Relaxed structures from a DFT study of NH adsorbed on bare anatase TiO2(101)

They can include metastable forms and reference structures, such as a clean host or a free molecule. Learned potentials proposed many of the starting structures, and made any amorphous part.

A slab (HNO96Ti48), relaxed in r2SCAN+rVV10 with the first 36 atoms held:
146
Lattice="11.3252 0 0 0 10.2475 0 0 0 30" pbc="T T F"
O 3.773 1.525 5
O 7.548 1.525 5
O 11.323 1.525 5
O 1.885 6.649 5
O 5.661 6.649 5
O 9.436 6.649 5
O 1.886 3.627 5.66
O 5.661 3.627 5.66
O 9.436 3.627 5.66
O 3.773 8.751 5.66
O 7.548 8.751 5.66
O 11.323 8.751 5.66
Ti 3.774 3.12 5.878
Ti 7.549 3.12 5.878
Ti 11.324 3.12 5.878
Ti 1.886 8.243 5.878
Ti 5.661 8.243 5.878
Ti 9.436 8.243 5.878
Ti 3.773 0.345 6.408
Ti 7.548 0.345 6.408
Ti 11.323 0.345 6.408
O 3.773 5.083 6.402
O 7.548 5.083 6.402
O 11.323 5.083 6.402
Ti 1.885 5.469 6.408
Ti 5.66 5.469 6.408
Ti 9.435 5.469 6.408
O 1.886 10.207 6.402
O 5.661 10.207 6.402
O 9.436 10.207 6.402
O 3.773 2.171 7.378
O 7.549 2.171 7.378
O 11.324 2.171 7.378
O 1.886 7.295 7.378
O 5.661 7.295 7.378
O 9.436 7.295 7.378
O 3.774 10.166 8.448
O 1.883 5.039 8.451
O 5.661 5.038 8.454
O 9.433 5.035 8.456
O 0 10.166 8.453
O 7.549 10.166 8.45
Ti 3.772 1.671 9.32
Ti 7.545 1.671 9.321
Ti 11.321 1.671 9.322
Ti 1.888 6.793 9.322
Ti 5.663 6.791 9.323
Ti 9.439 6.786 9.315
O 1.884 2.07 9.371
O 5.66 2.072 9.371
O 9.433 2.072 9.37
O 0 7.191 9.373
O 3.775 7.192 9.368
O 7.552 7.189 9.373
O 3.771 3.564 9.949
O 11.321 3.565 9.948
O 1.886 8.689 9.939
O 5.664 8.688 9.936
O 9.438 8.688 9.936
O 7.546 3.564 9.956
Ti 9.434 3.943 10.008
Ti 1.884 3.95 9.992
Ti 5.659 3.954 9.998
Ti 3.776 9.073 9.985
Ti 7.552 9.072 9.988
Ti 11.323 9.075 9.991
O 3.773 0.609 10.841
O 7.55 0.61 10.844
O 11.312 0.616 10.847
O 1.896 5.729 10.844
O 5.661 5.733 10.846
O 9.445 5.728 10.843
O 3.779 8.653 11.948
O 1.869 3.523 11.964
O 5.654 3.531 11.97
O 9.437 3.519 11.989
O 0 8.662 11.955
O 7.554 8.656 11.951
Ti 3.769 0.189 12.805
Ti 7.543 0.19 12.805
Ti 11.314 0.198 12.815
Ti 1.895 5.309 12.813
Ti 5.671 5.306 12.823
Ti 9.447 5.311 12.794
O 7.557 5.699 12.845
O 1.878 0.583 12.854
O 5.659 0.572 12.865
O 9.43 0.589 12.881
O 0.006 5.699 12.856
O 3.782 5.683 12.87
O 3.772 2.071 13.428
O 7.54 2.069 13.438
O 1.895 7.194 13.41
O 5.665 7.193 13.42
O 9.445 7.196 13.428
O 11.312 2.062 13.501
Ti 1.883 2.467 13.49
Ti 5.658 2.47 13.496
Ti 9.422 2.463 13.55
Ti 0.005 7.593 13.472
Ti 3.78 7.593 13.471
Ti 7.557 7.586 13.472
O 3.763 9.34 14.335
O 7.554 9.339 14.341
O 11.312 9.352 14.343
O 1.894 4.222 14.357
O 5.707 4.224 14.37
O 9.448 4.263 14.359
O 1.931 1.966 15.434
O 5.642 1.969 15.435
O 0.046 7.111 15.411
O 3.774 7.081 15.419
O 7.536 7.075 15.406
O 9.324 2.05 15.518
Ti 9.482 3.836 16.336
O 1.89 9.314 16.349
O 5.633 9.282 16.346
Ti 1.916 3.795 16.392
Ti 5.689 3.774 16.424
O 0.024 4.203 16.38
O 3.792 4.166 16.401
Ti 0.003 8.941 16.377
Ti 3.762 8.897 16.383
Ti 7.521 8.923 16.36
O 9.435 9.338 16.401
O 7.594 4.136 16.522
Ti 1.903 1.007 16.927
Ti 5.644 0.995 16.925
Ti 3.793 6.132 16.921
Ti 0.025 6.173 16.913
Ti 7.569 6.153 16.922
Ti 9.428 0.969 17.032
O 7.49 0.474 17.091
O 5.674 5.63 17.137
O 9.465 5.721 17.06
O 0.028 0.507 17.154
O 3.766 0.486 17.181
O 1.911 5.632 17.155
O 1.847 2.619 17.808
O 5.649 2.591 17.814
O 3.77 7.73 17.796
O 7.538 7.746 17.782
O 0.02 7.765 17.79
N 9.895 2.817 18.025
H 10.854 2.752 18.375
O 9.119 1.833 18.639
